Relaxed structures: R-3m NaHF2(11-20) on R-3m SrNiF6(11-20)

2 cells of NaHF2(11-20) on 2 of SrNiF6(11-20), with [1-100] along [1-102]; the film is strained by +3.4% and −2.5% in the plane and −0.3% along its normal. The learned potential PET-MAD placed the film on the substrate, for up to three pairs of terminations. DFT then relaxed up to 6 Å on each side of the interface, with the rest of the substrate held and the rest of the film rigid, and the same atoms of each slab alone.

The interface (116 F, 22 H, 22 Na, 12 Ni and 12 Sr atoms), relaxed in r2SCAN+rVV10:
184
Lattice="-1.4806 5.8058 0 -9.246 0 0 0 0 53.76" pbc="T T F"
F -5.859 0.705 7.422
F -1.236 0.705 7.422
F -9.523 5.128 7.439
F -4.9 5.128 7.439
Ni -6.937 0.008 8.626
Ni -2.314 0.008 8.626
F -7.752 1.595 8.622
F -3.129 1.595 8.622
F -7.602 4.227 8.595
F -2.979 4.227 8.595
Sr -5.367 2.912 8.83
Sr -0.744 2.912 8.83
F -5.825 0.639 9.891
F -1.202 0.639 9.891
F -9.503 5.171 9.907
F -4.88 5.171 9.907
F -8.801 2.3 11.045
F -4.178 2.3 11.045
F -6.566 3.526 11.037
F -1.943 3.526 11.037
Sr -4.629 0.003 12.234
Sr -0.006 0.003 12.234
F -6.929 1.299 12.259
F -2.306 1.299 12.259
Ni -7.677 2.907 12.276
Ni -3.054 2.907 12.276
F -8.422 4.515 12.273
F -3.8 4.515 12.273
F -8.809 2.296 13.496
F -4.186 2.296 13.496
F -6.541 3.51 13.496
F -1.918 3.51 13.496
F -5.8 0.607 14.563
F -1.177 0.607 14.563
F -9.549 5.199 14.563
F -4.926 5.199 14.563
Ni -6.934 0 15.79
Ni -2.311 0 15.79
F -7.67 1.619 15.79
F -3.047 1.619 15.79
Sr -5.363 2.903 15.79
Sr -0.74 2.903 15.79
F -7.68 4.187 15.79
F -3.057 4.187 15.79
F -5.8 0.607 17.017
F -1.177 0.607 17.017
F -9.549 5.199 17.017
F -4.926 5.199 17.017
F -8.809 2.296 18.084
F -4.186 2.296 18.084
F -6.541 3.51 18.084
F -1.918 3.51 18.084
Sr -4.623 0 19.311
Sr 0 0 19.311
F -6.939 1.284 19.311
F -2.316 1.284 19.311
Ni -7.675 2.903 19.311
Ni -3.052 2.903 19.311
F -8.41 4.521 19.311
F -3.787 4.521 19.311
F -8.809 2.296 20.538
F -4.186 2.296 20.538
F -6.541 3.51 20.538
F -1.918 3.51 20.538
F -5.8 0.607 21.605
F -1.177 0.607 21.605
F -9.549 5.199 21.605
F -4.926 5.199 21.605
F -3.033 1.593 22.84
Sr -5.36 2.887 22.846
F -7.67 4.183 22.79
F -3.04 4.178 22.797
Ni -8.409 5.789 22.824
Ni -3.774 5.789 22.816
F -7.675 1.593 22.864
Sr -9.968 2.884 22.872
F -1.156 0.58 24.036
F -4.882 5.162 24.049
F -5.796 0.578 24.051
F -9.509 5.161 24.064
F -4.174 2.25 25.129
F -6.598 3.505 25.089
F -1.948 3.509 25.137
F -8.827 2.286 25.314
Sr -6.016 5.749 26.197
F -2.242 1.236 26.336
Sr -10.702 5.791 26.327
Ni -3.033 2.831 26.369
F -3.806 4.429 26.441
F -6.853 1.333 26.5
Ni -7.615 2.945 26.461
F -8.38 4.568 26.513
F -6.405 3.628 27.53
F -4.097 2.107 27.595
F -1.922 3.414 27.595
F -8.612 2.431 27.798
F -10.539 5.798 28.701
H -0.63 0.769 29.335
F -4.634 4.566 29.327
Na -3.104 2.869 29.523
Na -8.562 5.202 29.459
H -5.691 4.331 29.678
F -1.285 1.356 29.87
F -6.734 4.178 30.084
F -6.372 0.953 30.972
H -5.249 1.216 30.99
F -4.154 1.489 31.03
Na -7.83 2.624 31.205
F -9.43 4.18 31.211
Na -3.988 5.677 31.157
F -2.434 4.007 31.31
H -1.32 4.088 31.274
F -8.736 1.338 32.815
F -4.87 4.354 32.798
Na -8.626 5.52 32.846
F -1.742 1.063 32.93
H -0.626 1.2 32.861
Na -3.358 2.658 32.874
H -5.979 4.119 32.869
F -7.078 3.873 32.969
F -6.39 0.993 34.57
H -5.28 1.175 34.571
F -4.171 1.358 34.572
Na -7.963 2.627 34.57
F -2.507 3.895 34.57
H -1.397 4.078 34.571
F -9.534 4.261 34.572
Na -4.08 5.53 34.57
F -1.767 0.993 36.244
H -0.657 1.175 36.246
F -8.794 1.358 36.246
Na -3.34 2.627 36.244
F -7.13 3.895 36.244
H -6.02 4.078 36.246
F -4.911 4.261 36.246
Na -8.703 5.53 36.244
F -6.39 0.993 37.918
H -5.28 1.175 37.92
F -4.171 1.358 37.92
Na -7.963 2.627 37.919
F -2.507 3.895 37.918
H -1.397 4.078 37.92
F -9.534 4.261 37.92
Na -4.08 5.53 37.919
F -1.767 0.993 39.592
H -0.657 1.175 39.594
F -8.794 1.358 39.594
Na -3.34 2.627 39.593
F -7.13 3.895 39.592
H -6.02 4.078 39.594
F -4.911 4.261 39.594
Na -8.703 5.53 39.593
F -6.39 0.993 41.267
H -5.28 1.175 41.268
F -4.171 1.358 41.268
Na -7.963 2.627 41.267
F -2.507 3.895 41.267
H -1.397 4.078 41.268
F -9.534 4.261 41.268
Na -4.08 5.53 41.267
Na -3.337 2.628 42.946
Na -8.7 5.53 42.946
F -1.765 0.973 42.992
H -0.652 1.177 42.998
F -8.787 1.386 43.004
F -7.128 3.876 42.992
H -6.016 4.08 42.998
F -4.904 4.289 43.004
F -6.382 1.002 44.636
H -5.27 1.18 44.63
F -2.5 3.905 44.636
H -1.387 4.083 44.63
F -4.157 1.361 44.651
F -9.52 4.264 44.651
Na -7.953 2.632 44.764
Na -4.07 5.535 44.764
Na -3.32 2.635 46.26
Na -8.683 5.537 46.26
F -1.765 1.141 46.367
F -8.751 1.229 46.389
H -0.636 1.185 46.406
F -7.129 4.044 46.367
H -5.999 4.088 46.406
F -4.868 4.132 46.389

The strained slab of R-3m NaHF2(11-20) alone (44 F, 22 H and 22 Na atoms), relaxed in r2SCAN+rVV10:
88
Lattice="-1.4806 5.8058 0 -9.246 0 0 0 0 30.24" pbc="T T F"
F -1.746 1.091 6.689
H -0.614 1.139 6.653
F -8.728 1.188 6.664
F -7.109 3.994 6.689
H -5.977 4.042 6.654
F -4.845 4.091 6.664
Na -3.299 2.588 6.779
Na -8.662 5.491 6.779
Na -7.932 2.586 8.284
Na -4.049 5.489 8.284
F -6.367 0.953 8.404
H -5.253 1.133 8.411
F -4.138 1.315 8.386
F -2.484 3.856 8.404
H -1.37 4.036 8.41
F -9.501 4.218 8.386
H -0.639 1.133 10.044
F -8.77 1.335 10.04
H -6.003 4.035 10.044
F -4.887 4.238 10.04
F -1.754 0.93 10.053
Na -3.323 2.582 10.092
F -7.118 3.833 10.053
Na -8.686 5.485 10.092
F -6.378 0.947 11.774
H -5.268 1.129 11.775
F -4.159 1.313 11.775
Na -7.95 2.581 11.774
F -2.495 3.85 11.774
H -1.385 4.032 11.775
F -9.522 4.216 11.775
Na -4.068 5.484 11.774
F -1.755 0.947 13.448
H -0.645 1.129 13.449
F -8.782 1.313 13.449
Na -3.328 2.581 13.448
F -7.118 3.85 13.448
H -6.008 4.032 13.449
F -4.899 4.216 13.449
Na -8.691 5.484 13.448
F -6.378 0.947 15.122
H -5.268 1.129 15.123
F -4.159 1.313 15.123
Na -7.95 2.581 15.122
F -2.495 3.85 15.122
H -1.385 4.032 15.123
F -9.522 4.216 15.123
Na -4.068 5.484 15.122
F -1.755 0.947 16.796
H -0.645 1.129 16.797
F -8.782 1.313 16.797
Na -3.328 2.581 16.796
F -7.118 3.85 16.796
H -6.008 4.032 16.797
F -4.899 4.216 16.797
Na -8.691 5.484 16.796
F -6.378 0.947 18.47
H -5.268 1.129 18.471
F -4.159 1.313 18.472
Na -7.95 2.581 18.47
F -2.495 3.85 18.47
H -1.385 4.032 18.471
F -9.522 4.216 18.472
Na -4.068 5.484 18.47
Na -3.325 2.582 20.15
Na -8.688 5.485 20.15
F -1.752 0.928 20.196
H -0.64 1.132 20.202
F -8.774 1.341 20.207
F -7.116 3.831 20.196
H -6.003 4.035 20.202
F -4.891 4.244 20.207
F -6.37 0.956 21.839
H -5.258 1.135 21.834
F -2.487 3.859 21.839
H -1.375 4.037 21.834
F -4.145 1.315 21.854
F -9.508 4.218 21.854
Na -7.94 2.586 21.968
Na -4.058 5.489 21.968
Na -3.307 2.589 23.463
Na -8.671 5.492 23.463
F -1.753 1.096 23.571
H -0.623 1.14 23.609
F -8.738 1.184 23.593
F -7.117 3.998 23.571
H -5.987 4.042 23.609
F -4.855 4.087 23.593
